Relaxed structures from a DFT study of Mn at the Σ9 (114)[1-10] symmetric tilt grain boundary in fcc Rh

They can include metastable forms and reference structures, such as a clean host or a free molecule. Learned potentials proposed many of the starting structures, and made any amorphous part.

A periodic cell (MnRh215, net moment 1.6 μB), relaxed in r2SCAN with the first 32 atoms held:
216
Lattice="10.7498 0 0 5.3749 11.4019 0 0 0 24.5042" pbc="T T T"
Rh 3.359 2.843 0.064
Rh 6.047 2.843 0.064
Rh 8.734 2.843 0.064
Rh 11.422 2.843 0.064
Rh 6.047 10.683 0.658
Rh 8.734 10.683 0.658
Rh 11.422 10.683 0.658
Rh 14.109 10.683 0.658
Rh 3.359 6.33 1.08
Rh 6.047 6.33 1.08
Rh 8.734 6.33 1.08
Rh 11.422 6.33 1.08
Rh 2.016 1.375 1.727
Rh 4.703 1.375 1.727
Rh 7.39 1.375 1.727
Rh 10.078 1.375 1.727
Rh 3.359 7.076 22.777
Rh 6.047 7.076 22.777
Rh 8.734 7.076 22.777
Rh 11.422 7.076 22.777
Rh 2.016 0.629 23.424
Rh 4.703 0.629 23.424
Rh 7.39 0.629 23.424
Rh 10.078 0.629 23.424
Rh 4.703 4.982 23.847
Rh 7.39 4.982 23.847
Rh 10.078 4.982 23.847
Rh 12.766 4.982 23.847
Rh 4.703 8.544 24.44
Rh 7.39 8.544 24.44
Rh 10.078 8.544 24.44
Rh 12.766 8.544 24.44
Rh 2.014 4.121 2.227
Rh 4.701 4.121 2.225
Rh 7.389 4.12 2.227
Rh 10.077 4.121 2.225
Rh 6.045 8.623 2.24
Rh 8.733 8.624 2.24
Rh 11.421 8.623 2.239
Rh 14.107 8.623 2.239
Rh 6.048 11.06 3.199
Rh 8.734 11.06 3.199
Rh 11.422 11.06 3.198
Rh 14.109 11.061 3.198
Rh 4.703 6.619 3.374
Rh 7.391 6.62 3.373
Rh 10.078 6.619 3.374
Rh 12.765 6.62 3.375
Rh 3.357 2.265 3.844
Rh 6.045 2.265 3.847
Rh 8.736 2.265 3.847
Rh 11.423 2.265 3.844
Rh 4.701 9.162 4.442
Rh 7.39 9.164 4.443
Rh 10.079 9.162 4.442
Rh 12.765 9.163 4.444
Rh 3.358 4.723 4.655
Rh 6.047 4.726 4.651
Rh 8.733 4.725 4.651
Rh 11.422 4.723 4.655
Rh 2.016 0.376 5.333
Rh 4.701 0.375 5.329
Rh 7.391 0.377 5.328
Rh 10.08 0.375 5.329
Rh 6.047 7.221 5.627
Rh 8.734 7.221 5.627
Rh 11.422 7.221 5.629
Rh 14.109 7.221 5.629
Rh 2.015 2.848 6.134
Rh 4.708 2.849 6.114
Rh 10.073 2.849 6.114
Rh 7.391 2.85 6.126
Rh 6.042 9.87 6.626
Rh 8.738 9.871 6.626
Rh 11.423 9.877 6.626
Rh 14.107 9.877 6.626
Rh 4.698 5.317 6.933
Rh 7.39 5.321 6.93
Rh 10.082 5.317 6.933
Rh 12.765 5.314 6.937
Rh 0.674 0.975 7.605
Rh 3.358 0.975 7.605
Rh 6.047 0.977 7.6
Rh 8.736 0.977 7.6
Rh 4.705 7.938 7.81
Rh 7.391 7.937 7.81
Rh 10.076 7.938 7.81
Rh 12.766 7.93 7.811
Rh 3.36 3.429 8.426
Rh 6.045 3.435 8.408
Rh 8.737 3.435 8.408
Rh 11.422 3.428 8.426
Rh 7.39 10.468 8.872
Rh 10.08 10.482 8.879
Rh 12.765 10.48 8.879
Rh 15.451 10.482 8.879
Rh 3.351 6.034 9.062
Rh 6.043 6.04 9.056
Rh 8.737 6.04 9.056
Rh 11.429 6.034 9.062
Rh 2.017 1.57 10.027
Rh 4.699 1.59 10.025
Rh 7.392 1.58 10.027
Rh 10.084 1.59 10.025
Rh 6.045 8.479 10.014
Rh 8.737 8.479 10.014
Rh 11.424 8.476 10.015
Rh 14.109 8.476 10.015
Rh 4.719 4.325 10.532
Rh 7.391 4.326 10.531
Rh 10.063 4.325 10.533
Mn 12.766 4.324 10.528
Rh 6.046 10.778 11.17
Rh 8.735 10.778 11.17
Rh 11.421 10.777 11.171
Rh 14.109 10.777 11.171
Rh 3.358 6.415 11.596
Rh 6.044 6.424 11.595
Rh 8.736 6.424 11.595
Rh 11.422 6.415 11.596
Rh 3.353 2.871 12.176
Rh 6.041 2.855 12.194
Rh 8.739 2.855 12.195
Rh 11.427 2.871 12.176
Rh 4.709 8.565 12.32
Rh 7.39 8.562 12.317
Rh 10.071 8.565 12.32
Rh 12.765 8.554 12.319
Rh 2.015 0.729 12.9
Rh 4.702 0.718 12.91
Rh 7.39 0.719 12.909
Rh 10.078 0.719 12.91
Rh 4.702 5.076 13.331
Rh 7.391 5.077 13.331
Rh 10.079 5.077 13.331
Rh 12.765 5.088 13.331
Rh 6.047 10.032 13.976
Rh 8.733 10.032 13.976
Rh 11.42 10.03 13.977
Rh 14.109 10.03 13.977
Rh 2.016 2.786 14.48
Rh 4.702 2.781 14.493
Rh 7.391 2.781 14.491
Rh 10.079 2.781 14.493
Rh 6.048 7.285 14.479
Rh 8.734 7.286 14.479
Rh 11.422 7.283 14.477
Rh 14.11 7.284 14.476
Rh 2.015 0.346 15.444
Rh 4.702 0.343 15.45
Rh 7.39 0.343 15.449
Rh 10.079 0.343 15.45
Rh 3.359 4.782 15.627
Rh 6.047 4.784 15.624
Rh 8.735 4.785 15.624
Rh 11.422 4.781 15.626
Rh 4.704 9.139 16.097
Rh 7.391 9.141 16.095
Rh 10.078 9.139 16.097
Rh 12.766 9.137 16.093
Rh 3.359 2.24 16.694
Rh 6.046 2.24 16.696
Rh 8.735 2.24 16.696
Rh 11.422 2.24 16.694
Rh 4.702 6.68 16.903
Rh 7.389 6.68 16.901
Rh 10.077 6.68 16.902
Rh 12.764 6.678 16.902
Rh 6.047 11.027 17.578
Rh 8.732 11.027 17.578
Rh 11.421 11.025 17.579
Rh 14.109 11.025 17.579
Rh 2.016 4.18 17.879
Rh 4.703 4.18 17.878
Rh 7.391 4.181 17.877
Rh 10.078 4.18 17.878
Rh 6.047 8.554 18.377
Rh 8.734 8.554 18.378
Rh 11.422 8.554 18.378
Rh 14.109 8.554 18.378
Rh 2.015 1.525 18.878
Rh 4.702 1.525 18.878
Rh 7.39 1.525 18.876
Rh 10.078 1.525 18.878
Rh 3.36 6.082 19.177
Rh 6.047 6.082 19.177
Rh 8.734 6.082 19.177
Rh 11.422 6.082 19.177
Rh 7.391 10.428 19.853
Rh 10.078 10.428 19.854
Rh 12.766 10.428 19.852
Rh 15.453 10.427 19.854
Rh 3.359 3.466 20.061
Rh 6.046 3.466 20.06
Rh 8.734 3.466 20.06
Rh 11.421 3.466 20.061
Rh 4.702 7.969 20.66
Rh 7.389 7.97 20.66
Rh 10.076 7.969 20.66
Rh 12.764 7.97 20.66
Rh 0.671 0.921 21.131
Rh 3.359 0.921 21.131
Rh 6.046 0.921 21.13
Rh 8.733 0.921 21.13
Rh 4.702 5.362 21.307
Rh 7.39 5.362 21.307
Rh 10.077 5.362 21.307
Rh 12.765 5.362 21.307
Rh 2.015 2.924 22.265
Rh 4.703 2.924 22.264
Rh 7.39 2.924 22.264
Rh 10.077 2.924 22.264
Rh 6.046 9.823 22.281
Rh 8.733 9.823 22.281
Rh 11.42 9.823 22.28
Rh 14.108 9.823 22.28

A periodic cell (MnRh215, net moment 1.8 μB), relaxed in r2SCAN with the first 32 atoms held:
216
Lattice="10.7498 0 0 5.3749 11.4019 0 0 0 24.5042" pbc="T T T"
Rh 3.359 2.843 0.064
Rh 6.047 2.843 0.064
Rh 8.734 2.843 0.064
Rh 11.422 2.843 0.064
Rh 6.047 10.683 0.658
Rh 8.734 10.683 0.658
Rh 11.422 10.683 0.658
Rh 14.109 10.683 0.658
Rh 3.359 6.33 1.08
Rh 6.047 6.33 1.08
Rh 8.734 6.33 1.08
Rh 11.422 6.33 1.08
Rh 2.016 1.375 1.727
Rh 4.703 1.375 1.727
Rh 7.39 1.375 1.727
Rh 10.078 1.375 1.727
Rh 3.359 7.076 22.777
Rh 6.047 7.076 22.777
Rh 8.734 7.076 22.777
Rh 11.422 7.076 22.777
Rh 2.016 0.629 23.424
Rh 4.703 0.629 23.424
Rh 7.39 0.629 23.424
Rh 10.078 0.629 23.424
Rh 4.703 4.982 23.847
Rh 7.39 4.982 23.847
Rh 10.078 4.982 23.847
Rh 12.766 4.982 23.847
Rh 4.703 8.544 24.44
Rh 7.39 8.544 24.44
Rh 10.078 8.544 24.44
Rh 12.766 8.544 24.44
Rh 2.014 4.123 2.225
Rh 4.702 4.122 2.222
Rh 7.389 4.121 2.225
Rh 10.076 4.122 2.222
Rh 6.044 8.624 2.242
Rh 8.735 8.625 2.242
Rh 11.422 8.625 2.239
Rh 14.107 8.625 2.239
Rh 6.047 11.063 3.199
Rh 8.735 11.063 3.199
Rh 11.423 11.062 3.201
Rh 14.108 11.062 3.201
Rh 4.702 6.619 3.373
Rh 7.391 6.621 3.373
Rh 10.079 6.619 3.373
Rh 12.765 6.62 3.377
Rh 3.358 2.266 3.842
Rh 6.047 2.266 3.847
Rh 8.734 2.265 3.847
Rh 11.423 2.266 3.841
Rh 4.706 9.162 4.437
Rh 7.39 9.165 4.442
Rh 10.074 9.162 4.437
Rh 12.765 9.164 4.447
Rh 3.361 4.722 4.653
Rh 6.048 4.726 4.651
Rh 8.732 4.726 4.651
Rh 11.419 4.722 4.653
Rh 2.016 0.379 5.331
Rh 4.706 0.38 5.331
Rh 7.391 0.375 5.34
Rh 10.075 0.38 5.331
Rh 6.046 7.225 5.628
Rh 8.735 7.225 5.628
Rh 11.422 7.224 5.627
Rh 14.109 7.224 5.627
Rh 7.391 2.849 6.129
Rh 2.015 2.851 6.126
Rh 4.701 2.857 6.119
Rh 10.08 2.857 6.119
Rh 6.045 9.88 6.625
Rh 8.735 9.88 6.625
Rh 11.424 9.878 6.63
Rh 14.106 9.878 6.63
Rh 4.702 5.324 6.926
Rh 7.39 5.32 6.927
Rh 10.078 5.324 6.926
Rh 12.765 5.316 6.922
Rh 0.669 0.976 7.601
Rh 3.363 0.976 7.601
Rh 6.051 0.972 7.614
Rh 8.732 0.973 7.614
Rh 4.698 7.942 7.811
Rh 7.391 7.942 7.811
Rh 10.083 7.942 7.811
Rh 12.766 7.939 7.811
Rh 3.362 3.43 8.408
Rh 6.05 3.433 8.413
Rh 8.731 3.433 8.413
Rh 11.419 3.43 8.408
Rh 7.39 10.479 8.881
Rh 10.075 10.48 8.882
Mn 12.766 10.487 8.882
Rh 15.455 10.48 8.882
Rh 3.356 6.038 9.054
Rh 6.045 6.044 9.054
Rh 8.736 6.044 9.054
Rh 11.425 6.038 9.053
Rh 2.017 1.574 10.026
Rh 4.708 1.573 10.021
Rh 7.391 1.58 10.039
Rh 10.075 1.573 10.021
Rh 6.048 8.477 10.016
Rh 8.735 8.477 10.016
Rh 11.422 8.483 10.004
Rh 14.111 8.483 10.004
Rh 4.703 4.327 10.526
Rh 7.391 4.337 10.533
Rh 10.078 4.327 10.526
Rh 12.765 4.324 10.525
Rh 6.043 10.768 11.178
Rh 8.738 10.768 11.179
Rh 11.423 10.769 11.169
Rh 14.108 10.768 11.169
Rh 3.357 6.419 11.595
Rh 6.045 6.419 11.595
Rh 8.735 6.419 11.595
Rh 11.423 6.419 11.595
Rh 3.358 2.858 12.187
Rh 6.046 2.858 12.188
Rh 8.734 2.858 12.188
Rh 11.421 2.858 12.187
Rh 4.699 8.554 12.318
Rh 7.389 8.556 12.318
Rh 10.08 8.554 12.318
Rh 12.764 8.563 12.305
Rh 2.015 0.721 12.908
Rh 4.704 0.723 12.908
Rh 7.39 0.717 12.902
Rh 10.075 0.724 12.907
Rh 4.703 5.074 13.333
Rh 7.39 5.073 13.332
Rh 10.078 5.074 13.333
Rh 12.765 5.076 13.334
Rh 6.045 10.03 13.975
Rh 8.734 10.029 13.975
Rh 11.422 10.028 13.975
Rh 14.107 10.028 13.975
Rh 2.015 2.778 14.491
Rh 4.702 2.778 14.492
Rh 7.39 2.779 14.491
Rh 10.079 2.779 14.492
Rh 6.048 7.28 14.481
Rh 8.734 7.28 14.481
Rh 11.422 7.283 14.474
Rh 14.11 7.283 14.474
Rh 2.015 0.34 15.447
Rh 4.703 0.34 15.448
Rh 7.39 0.341 15.447
Rh 10.077 0.34 15.448
Rh 3.358 4.783 15.625
Rh 6.046 4.779 15.626
Rh 8.735 4.779 15.626
Rh 11.423 4.783 15.625
Rh 4.704 9.136 16.093
Rh 7.391 9.136 16.094
Rh 10.078 9.136 16.093
Rh 12.766 9.137 16.097
Rh 3.359 2.238 16.695
Rh 6.047 2.237 16.695
Rh 8.734 2.237 16.695
Rh 11.421 2.238 16.695
Rh 4.702 6.678 16.903
Rh 7.389 6.677 16.901
Rh 10.077 6.678 16.903
Rh 12.764 6.678 16.904
Rh 6.046 11.024 17.578
Rh 8.733 11.024 17.578
Rh 11.421 11.024 17.578
Rh 14.108 11.024 17.578
Rh 2.016 4.178 17.878
Rh 4.703 4.178 17.878
Rh 7.391 4.179 17.878
Rh 10.078 4.178 17.878
Rh 6.046 8.552 18.377
Rh 8.734 8.552 18.378
Rh 11.421 8.552 18.376
Rh 14.109 8.552 18.377
Rh 2.015 1.523 18.878
Rh 4.702 1.523 18.878
Rh 7.39 1.523 18.878
Rh 10.077 1.523 18.878
Rh 3.36 6.08 19.177
Rh 6.047 6.08 19.176
Rh 8.734 6.08 19.176
Rh 11.422 6.08 19.177
Rh 7.391 10.426 19.853
Rh 10.078 10.426 19.853
Rh 12.766 10.426 19.852
Rh 15.453 10.426 19.853
Rh 3.359 3.465 20.06
Rh 6.046 3.464 20.06
Rh 8.734 3.464 20.06
Rh 11.421 3.465 20.06
Rh 4.702 7.968 20.66
Rh 7.389 7.969 20.66
Rh 10.077 7.968 20.66
Rh 12.764 7.968 20.66
Rh 0.671 0.92 21.131
Rh 3.359 0.92 21.131
Rh 6.046 0.92 21.131
Rh 8.733 0.919 21.131
Rh 4.703 5.361 21.307
Rh 7.39 5.361 21.307
Rh 10.077 5.361 21.307
Rh 12.765 5.361 21.307
Rh 2.015 2.923 22.265
Rh 4.703 2.923 22.265
Rh 7.39 2.923 22.264
Rh 10.077 2.923 22.265
Rh 6.045 9.823 22.28
Rh 8.734 9.823 22.281
Rh 11.421 9.822 22.281
Rh 14.108 9.823 22.281

A periodic cell (MnRh215, net moment 0.3 μB), relaxed in r2SCAN with the first 32 atoms held:
216
Lattice="10.7498 0 0 5.3749 11.4019 0 0 0 24.5042" pbc="T T T"
Rh 3.359 2.843 0.064
Rh 6.047 2.843 0.064
Rh 8.734 2.843 0.064
Rh 11.422 2.843 0.064
Rh 6.047 10.683 0.658
Rh 8.734 10.683 0.658
Rh 11.422 10.683 0.658
Rh 14.109 10.683 0.658
Rh 3.359 6.33 1.08
Rh 6.047 6.33 1.08
Rh 8.734 6.33 1.08
Rh 11.422 6.33 1.08
Rh 2.016 1.375 1.727
Rh 4.703 1.375 1.727
Rh 7.39 1.375 1.727
Rh 10.078 1.375 1.727
Rh 3.359 7.076 22.777
Rh 6.047 7.076 22.777
Rh 8.734 7.076 22.777
Rh 11.422 7.076 22.777
Rh 2.016 0.629 23.424
Rh 4.703 0.629 23.424
Rh 7.39 0.629 23.424
Rh 10.078 0.629 23.424
Rh 4.703 4.982 23.847
Rh 7.39 4.982 23.847
Rh 10.078 4.982 23.847
Rh 12.766 4.982 23.847
Rh 4.703 8.544 24.44
Rh 7.39 8.544 24.44
Rh 10.078 8.544 24.44
Rh 12.766 8.544 24.44
Rh 2.014 4.121 2.223
Rh 4.7 4.122 2.233
Rh 7.391 4.122 2.232
Rh 10.078 4.121 2.222
Rh 6.046 8.625 2.239
Rh 8.734 8.624 2.24
Rh 11.421 8.624 2.24
Rh 14.107 8.624 2.24
Rh 6.047 11.062 3.199
Rh 8.735 11.06 3.197
Rh 11.422 11.061 3.198
Rh 14.109 11.06 3.198
Rh 4.704 6.626 3.373
Rh 7.39 6.625 3.373
Rh 10.079 6.62 3.376
Rh 12.764 6.62 3.376
Rh 3.358 2.261 3.847
Rh 6.047 2.266 3.845
Rh 8.736 2.261 3.846
Rh 11.421 2.266 3.848
Rh 4.703 9.164 4.443
Rh 7.39 9.164 4.443
Rh 10.078 9.162 4.444
Rh 12.764 9.162 4.444
Rh 3.365 4.721 4.633
Rh 6.046 4.726 4.649
Rh 8.727 4.721 4.634
Rh 11.421 4.723 4.66
Rh 2.019 0.374 5.329
Rh 4.705 0.378 5.328
Rh 7.389 0.378 5.328
Rh 10.075 0.375 5.329
Rh 6.047 7.225 5.629
Rh 8.737 7.221 5.628
Rh 11.421 7.224 5.635
Rh 14.106 7.221 5.628
Rh 2.015 2.851 6.129
Rh 4.703 2.852 6.126
Rh 7.391 2.852 6.126
Rh 10.079 2.852 6.129
Rh 6.047 9.883 6.628
Rh 8.733 9.881 6.624
Rh 11.421 9.872 6.629
Rh 14.11 9.881 6.623
Rh 4.7 5.323 6.921
Rh 7.393 5.322 6.921
Rh 10.084 5.322 6.929
Rh 12.759 5.322 6.929
Rh 0.672 0.973 7.6
Rh 3.36 0.981 7.602
Rh 6.047 0.973 7.602
Rh 8.735 0.981 7.602
Rh 4.699 7.938 7.807
Rh 7.395 7.938 7.807
Rh 10.082 7.923 7.818
Rh 12.761 7.923 7.818
Rh 3.353 3.442 8.408
Rh 6.047 3.436 8.41
Rh 8.741 3.442 8.408
Rh 11.422 3.449 8.415
Rh 7.393 10.48 8.878
Rh 10.079 10.477 8.879
Rh 12.764 10.477 8.878
Rh 15.45 10.481 8.878
Rh 3.37 6.035 9.05
Rh 8.723 6.034 9.05
Rh 6.046 6.043 9.054
Mn 11.422 6.048 9.068
Rh 2.017 1.585 10.025
Rh 4.704 1.584 10.023
Rh 7.392 1.584 10.023
Rh 10.078 1.585 10.025
Rh 6.048 8.481 10.011
Rh 8.739 8.475 10.011
Rh 11.422 8.476 10.016
Rh 14.106 8.475 10.01
Rh 4.701 4.326 10.531
Rh 7.393 4.326 10.531
Rh 10.077 4.338 10.524
Rh 12.766 4.338 10.524
Rh 6.047 10.78 11.167
Rh 8.735 10.777 11.168
Rh 11.421 10.787 11.174
Rh 14.108 10.777 11.168
Rh 3.354 6.421 11.592
Rh 6.047 6.422 11.596
Rh 8.739 6.421 11.592
Rh 11.421 6.423 11.583
Rh 3.361 2.852 12.19
Rh 6.046 2.853 12.19
Rh 8.731 2.852 12.19
Rh 11.421 2.858 12.183
Rh 4.7 8.559 12.313
Rh 7.392 8.559 12.313
Rh 10.081 8.558 12.319
Rh 12.761 8.558 12.319
Rh 2.014 0.718 12.909
Rh 4.7 0.719 12.914
Rh 7.392 0.719 12.914
Rh 10.078 0.718 12.909
Rh 4.702 5.076 13.331
Rh 7.392 5.076 13.33
Rh 10.08 5.074 13.327
Rh 12.763 5.074 13.327
Rh 6.046 10.026 13.977
Rh 8.732 10.026 13.979
Rh 11.421 10.026 13.979
Rh 14.11 10.027 13.979
Rh 2.014 2.781 14.489
Rh 4.702 2.78 14.491
Rh 7.392 2.78 14.491
Rh 10.079 2.781 14.489
Rh 6.047 7.28 14.475
Rh 8.736 7.282 14.474
Rh 11.423 7.283 14.492
Rh 14.109 7.282 14.474
Rh 2.015 0.341 15.448
Rh 4.703 0.341 15.45
Rh 7.391 0.341 15.45
Rh 10.078 0.341 15.448
Rh 3.36 4.783 15.625
Rh 6.047 4.782 15.623
Rh 8.734 4.783 15.625
Rh 11.422 4.784 15.623
Rh 4.704 9.136 16.096
Rh 7.391 9.136 16.096
Rh 10.078 9.138 16.098
Rh 12.767 9.138 16.097
Rh 3.358 2.238 16.695
Rh 6.047 2.239 16.695
Rh 8.735 2.238 16.695
Rh 11.422 2.238 16.694
Rh 4.702 6.678 16.902
Rh 7.39 6.678 16.902
Rh 10.077 6.678 16.902
Rh 12.765 6.678 16.902
Rh 6.046 11.024 17.579
Rh 8.733 11.024 17.579
Rh 11.421 11.024 17.579
Rh 14.109 11.024 17.579
Rh 2.016 4.179 17.877
Rh 4.703 4.179 17.877
Rh 7.391 4.179 17.877
Rh 10.078 4.179 17.877
Rh 6.047 8.552 18.378
Rh 8.734 8.552 18.378
Rh 11.421 8.553 18.379
Rh 14.109 8.552 18.378
Rh 2.014 1.524 18.878
Rh 4.702 1.524 18.878
Rh 7.39 1.524 18.878
Rh 10.078 1.524 18.878
Rh 3.36 6.08 19.177
Rh 6.047 6.08 19.177
Rh 8.734 6.08 19.177
Rh 11.422 6.08 19.177
Rh 7.391 10.427 19.853
Rh 10.078 10.427 19.854
Rh 12.766 10.427 19.854
Rh 15.453 10.427 19.853
Rh 3.359 3.465 20.06
Rh 6.046 3.465 20.06
Rh 8.734 3.465 20.06
Rh 11.421 3.465 20.06
Rh 4.702 7.968 20.66
Rh 7.389 7.968 20.66
Rh 10.077 7.968 20.66
Rh 12.764 7.968 20.66
Rh 0.671 0.92 21.131
Rh 3.359 0.92 21.131
Rh 6.046 0.921 21.131
Rh 8.734 0.92 21.131
Rh 4.703 5.361 21.307
Rh 7.39 5.361 21.307
Rh 10.077 5.361 21.307
Rh 12.765 5.361 21.307
Rh 2.015 2.924 22.264
Rh 4.702 2.924 22.264
Rh 7.39 2.924 22.264
Rh 10.077 2.924 22.264
Rh 6.046 9.823 22.281
Rh 8.733 9.822 22.281
Rh 11.421 9.823 22.28
Rh 14.108 9.822 22.281

A periodic cell (MnRh215, net moment 2.7 μB), relaxed in r2SCAN with the first 32 atoms held:
216
Lattice="10.7498 0 0 5.3749 11.4019 0 0 0 24.5042" pbc="T T T"
Rh 3.359 2.843 0.064
Rh 6.047 2.843 0.064
Rh 8.734 2.843 0.064
Rh 11.422 2.843 0.064
Rh 6.047 10.683 0.658
Rh 8.734 10.683 0.658
Rh 11.422 10.683 0.658
Rh 14.109 10.683 0.658
Rh 3.359 6.33 1.08
Rh 6.047 6.33 1.08
Rh 8.734 6.33 1.08
Rh 11.422 6.33 1.08
Rh 2.016 1.375 1.727
Rh 4.703 1.375 1.727
Rh 7.39 1.375 1.727
Rh 10.078 1.375 1.727
Rh 3.359 7.076 22.777
Rh 6.047 7.076 22.777
Rh 8.734 7.076 22.777
Rh 11.422 7.076 22.777
Rh 2.016 0.629 23.424
Rh 4.703 0.629 23.424
Rh 7.39 0.629 23.424
Rh 10.078 0.629 23.424
Rh 4.703 4.982 23.847
Rh 7.39 4.982 23.847
Rh 10.078 4.982 23.847
Rh 12.766 4.982 23.847
Rh 4.703 8.544 24.44
Rh 7.39 8.544 24.44
Rh 10.078 8.544 24.44
Rh 12.766 8.544 24.44
Rh 2.014 4.121 2.224
Rh 4.702 4.122 2.224
Rh 7.39 4.122 2.22
Rh 10.077 4.122 2.225
Rh 6.045 8.624 2.24
Rh 8.733 8.624 2.24
Rh 11.421 8.624 2.24
Rh 14.107 8.624 2.24
Rh 6.046 11.06 3.196
Rh 8.735 11.06 3.197
Rh 11.421 11.062 3.199
Rh 14.11 11.063 3.199
Rh 4.702 6.621 3.373
Rh 7.39 6.622 3.373
Rh 10.079 6.621 3.372
Rh 12.765 6.621 3.374
Rh 3.359 2.265 3.845
Rh 6.048 2.268 3.841
Rh 8.733 2.268 3.84
Rh 11.422 2.265 3.844
Rh 4.704 9.164 4.444
Rh 7.39 9.163 4.447
Rh 10.076 9.164 4.444
Rh 12.765 9.165 4.446
Rh 6.047 4.724 4.646
Rh 8.732 4.724 4.646
Rh 3.358 4.723 4.651
Rh 11.421 4.723 4.651
Rh 2.016 0.374 5.327
Rh 4.71 0.374 5.319
Rh 7.391 0.375 5.328
Rh 10.071 0.375 5.319
Rh 6.044 7.221 5.625
Rh 8.737 7.221 5.625
Rh 11.423 7.226 5.626
Rh 14.108 7.226 5.627
Rh 2.015 2.845 6.134
Rh 4.706 2.849 6.123
Rh 7.39 2.849 6.129
Rh 10.075 2.849 6.123
Rh 6.048 9.877 6.63
Rh 8.733 9.877 6.63
Rh 11.42 9.877 6.632
Rh 14.11 9.877 6.632
Rh 4.707 5.328 6.917
Rh 7.39 5.321 6.922
Rh 10.074 5.327 6.917
Rh 12.765 5.32 6.925
Rh 0.67 0.974 7.589
Rh 3.362 0.974 7.589
Rh 6.046 0.974 7.6
Rh 8.737 0.974 7.6
Rh 4.705 7.938 7.812
Rh 7.391 7.924 7.808
Rh 10.076 7.938 7.812
Rh 12.766 7.933 7.813
Rh 3.36 3.433 8.396
Rh 6.043 3.43 8.405
Rh 8.737 3.43 8.404
Rh 11.42 3.433 8.397
Rh 7.391 10.483 8.883
Rh 10.07 10.488 8.887
Rh 12.765 10.485 8.885
Rh 15.461 10.488 8.887
Rh 3.36 6.039 9.053
Rh 6.045 6.032 9.051
Rh 8.735 6.032 9.051
Rh 11.421 6.039 9.053
Rh 4.684 1.575 10.05
Rh 7.391 1.576 10.03
Rh 6.049 8.473 10.016
Rh 8.734 8.473 10.016
Rh 11.421 8.479 10.016
Rh 14.112 8.479 10.016
Mn 2.016 1.57 10.052
Rh 10.099 1.575 10.05
Rh 4.695 4.313 10.519
Rh 7.391 4.311 10.519
Rh 10.086 4.312 10.519
Rh 12.766 4.315 10.516
Rh 6.043 10.749 11.193
Rh 8.738 10.749 11.193
Rh 11.42 10.765 11.182
Rh 14.11 10.765 11.182
Rh 3.36 6.411 11.593
Rh 6.048 6.407 11.586
Rh 8.732 6.407 11.585
Rh 11.42 6.411 11.593
Rh 3.359 2.876 12.21
Rh 6.044 2.869 12.2
Rh 8.736 2.869 12.199
Rh 11.421 2.876 12.21
Rh 4.697 8.533 12.33
Rh 7.39 8.539 12.325
Rh 10.083 8.533 12.33
Rh 12.764 8.549 12.321
Rh 2.015 0.72 12.901
Rh 4.7 0.727 12.909
Rh 7.39 0.728 12.904
Rh 10.079 0.727 12.908
Rh 4.708 5.09 13.346
Rh 7.391 5.081 13.34
Rh 10.073 5.09 13.345
Rh 12.765 5.073 13.333
Rh 6.045 10.031 13.971
Rh 8.734 10.031 13.971
Rh 11.421 10.035 13.973
Rh 14.108 10.035 13.973
Rh 2.016 2.781 14.498
Rh 4.706 2.785 14.502
Rh 7.39 2.784 14.497
Rh 10.075 2.785 14.502
Rh 6.048 7.283 14.489
Rh 8.734 7.283 14.489
Rh 11.422 7.287 14.486
Rh 14.11 7.287 14.485
Rh 4.703 0.344 15.449
Rh 7.391 0.344 15.447
Rh 10.078 0.344 15.449
Rh 2.016 0.34 15.456
Rh 3.358 4.784 15.631
Rh 6.048 4.785 15.634
Rh 8.733 4.785 15.634
Rh 11.423 4.784 15.631
Rh 4.703 9.14 16.096
Rh 7.391 9.139 16.093
Rh 10.079 9.14 16.096
Rh 12.766 9.14 16.094
Rh 3.359 2.238 16.7
Rh 6.047 2.239 16.698
Rh 8.734 2.239 16.699
Rh 11.422 2.238 16.7
Rh 4.701 6.681 16.907
Rh 7.389 6.681 16.908
Rh 10.077 6.681 16.907
Rh 12.764 6.681 16.904
Rh 6.045 11.026 17.58
Rh 8.734 11.026 17.579
Rh 11.421 11.026 17.579
Rh 14.108 11.026 17.579
Rh 2.016 4.18 17.882
Rh 4.703 4.18 17.882
Rh 7.391 4.179 17.884
Rh 10.078 4.18 17.882
Rh 6.047 8.554 18.379
Rh 8.734 8.554 18.379
Rh 11.422 8.555 18.379
Rh 14.109 8.555 18.379
Rh 2.015 1.524 18.881
Rh 4.703 1.524 18.882
Rh 7.39 1.525 18.88
Rh 10.076 1.524 18.882
Rh 3.36 6.082 19.179
Rh 6.047 6.082 19.18
Rh 8.734 6.082 19.18
Rh 11.421 6.082 19.179
Rh 7.391 10.427 19.853
Rh 10.078 10.427 19.853
Rh 12.766 10.428 19.854
Rh 15.453 10.427 19.854
Rh 3.359 3.465 20.062
Rh 6.046 3.465 20.063
Rh 8.734 3.465 20.063
Rh 11.421 3.465 20.062
Rh 4.702 7.97 20.66
Rh 7.389 7.97 20.661
Rh 10.077 7.97 20.661
Rh 12.764 7.97 20.66
Rh 0.671 0.92 21.132
Rh 3.358 0.92 21.132
Rh 6.046 0.92 21.133
Rh 8.734 0.92 21.133
Rh 4.702 5.362 21.308
Rh 7.39 5.362 21.308
Rh 10.078 5.362 21.308
Rh 12.765 5.362 21.308
Rh 2.015 2.924 22.265
Rh 4.702 2.924 22.266
Rh 7.39 2.924 22.265
Rh 10.077 2.924 22.266
Rh 6.046 9.822 22.281
Rh 8.733 9.823 22.281
Rh 11.421 9.822 22.282
Rh 14.108 9.822 22.282
